Relaxed surfaces of AcInPtSn2 (P4/nmm)

Miller indices refer to the conventional cell with roughly a = 4.8 Å, c = 11.2 Å. A slab's termination, or an adsorbate's site, needn't be the most stable one. Unless it was free, the lattice is the bulk crystal's, which may come from another functional.

A (112) slab with C added as an adsorbate (6 Ac, 1 C, 6 In, 6 Pt and 12 Sn atoms), relaxed in RPBE with the first 18 atoms held:
31
Lattice="6.9558 0 0 0 13.3831 0 0 0 23.3926" pbc="T T F"
Sn 0 11.989 6.785
In 1.947 9.673 7.141
In 5.009 9.673 7.141
Sn 1.784 2.737 7.384
Sn 5.172 2.737 7.384
Pt 0 4.81 7.397
Ac 3.478 5.84 7.685
Sn 0 7.426 7.709
Ac 3.478 13.075 7.8
Pt 0 0.774 8.364
Pt 3.478 3.276 9.71
Sn 3.478 10.292 9.846
Ac 0 4.423 10.303
Sn 1.731 1.269 10.446
Sn 5.225 1.269 10.446
In 1.592 7.96 10.446
In 5.364 7.96 10.446
Ac 0 11.498 10.59
Sn 3.479 5.652 11.035
Pt 3.452 12.649 11.221
Pt 6.922 1.877 12.467
Ac 3.781 2.982 13.191
Sn 0.187 8.528 13.161
Ac 3.698 10.057 13.198
Pt 6.828 11.148 13.506
Sn 5.173 13.264 13.522
Sn 1.902 13.092 13.637
In 5.205 6.274 13.709
C 1.559 1.931 13.77
In 2.055 6.196 13.806
Sn 0.364 3.571 14.729

A (112) slab with C added as an adsorbate (6 Ac, 1 C, 6 In, 6 Pt and 12 Sn atoms), relaxed in RPBE with the first 18 atoms held:
31
Lattice="6.9558 0 0 0 13.3831 0 0 0 23.3926" pbc="T T F"
Sn 0 11.989 6.785
In 1.947 9.673 7.141
In 5.009 9.673 7.141
Sn 1.784 2.737 7.384
Sn 5.172 2.737 7.384
Pt 0 4.81 7.397
Ac 3.478 5.84 7.685
Sn 0 7.426 7.709
Ac 3.478 13.075 7.8
Pt 0 0.774 8.364
Pt 3.478 3.276 9.71
Sn 3.478 10.292 9.846
Ac 0 4.423 10.303
Sn 1.731 1.269 10.446
Sn 5.225 1.269 10.446
In 1.592 7.96 10.446
In 5.364 7.96 10.446
Ac 0 11.498 10.59
Sn 3.604 5.667 11.034
Pt 3.458 12.643 11.168
Pt 6.875 1.487 12.534
C 1.108 4.479 12.88
Ac 3.126 2.951 13.113
Sn 6.633 8.563 13.162
Ac 3.214 9.994 13.191
In 1.781 6.521 13.496
Pt 0.111 11.123 13.53
Sn 5.071 13.025 13.486
Sn 1.833 13.187 13.614
In 4.719 6.319 13.966
Sn 6.489 3.682 14.079

A (112) slab (6 Ac, 6 In, 6 Pt and 12 Sn atoms), relaxed in RPBE with the first 18 atoms held:
30
Lattice="6.9558 0 0 0 13.3831 0 0 0 23.3926" pbc="T T F"
Sn 0 11.989 6.785
In 1.947 9.673 7.141
In 5.009 9.673 7.141
Sn 1.784 2.737 7.384
Sn 5.172 2.737 7.384
Pt 0 4.81 7.397
Ac 3.478 5.84 7.685
Sn 0 7.426 7.709
Ac 3.478 13.075 7.8
Pt 0 0.774 8.364
Pt 3.478 3.276 9.71
Sn 3.478 10.292 9.846
Ac 0 4.423 10.303
Sn 1.731 1.269 10.446
Sn 5.225 1.269 10.446
In 1.592 7.96 10.446
In 5.364 7.96 10.446
Ac 0 11.498 10.59
Sn 3.477 5.635 11.037
Pt 3.474 12.645 11.169
Pt 0.009 1.787 12.535
Ac 3.473 2.847 13.074
Sn 0.018 8.504 13.177
Ac 3.5 10.076 13.199
Pt 6.916 11.114 13.497
Sn 1.769 13.172 13.491
Sn 5.168 13.203 13.495
In 5.021 6.265 13.739
In 1.964 6.263 13.762
Sn 0.005 3.954 14.107

A (112) slab with CH3 added as an adsorbate (6 Ac, 1 C, 3 H, 6 In, 6 Pt and 12 Sn atoms), relaxed in RPBE with the first 18 atoms held:
34
Lattice="6.9558 0 0 0 13.3831 0 0 0 23.3926" pbc="T T F"
Sn 0 11.989 6.785
In 1.947 9.673 7.141
In 5.009 9.673 7.141
Sn 1.784 2.737 7.384
Sn 5.172 2.737 7.384
Pt 0 4.81 7.397
Ac 3.478 5.84 7.685
Sn 0 7.426 7.709
Ac 3.478 13.075 7.8
Pt 0 0.774 8.364
Pt 3.478 3.276 9.71
Sn 3.478 10.292 9.846
Ac 0 4.423 10.303
Sn 1.731 1.269 10.446
Sn 5.225 1.269 10.446
In 1.592 7.96 10.446
In 5.364 7.96 10.446
Ac 0 11.498 10.59
Sn 3.477 5.648 11.038
Pt 3.478 12.654 11.188
Pt 0.001 1.806 12.522
Ac 3.475 2.832 13.01
Sn 0.004 8.537 13.156
Ac 3.483 10.118 13.198
Pt 6.948 11.146 13.506
Sn 1.767 13.22 13.516
Sn 5.184 13.226 13.518
In 1.986 6.342 13.775
In 4.972 6.346 13.77
Sn 6.953 4.02 14.049
C 6.946 3.641 16.255
H 0.838 2.989 16.503
H 6.012 3.129 16.524
H 0.068 4.586 16.807
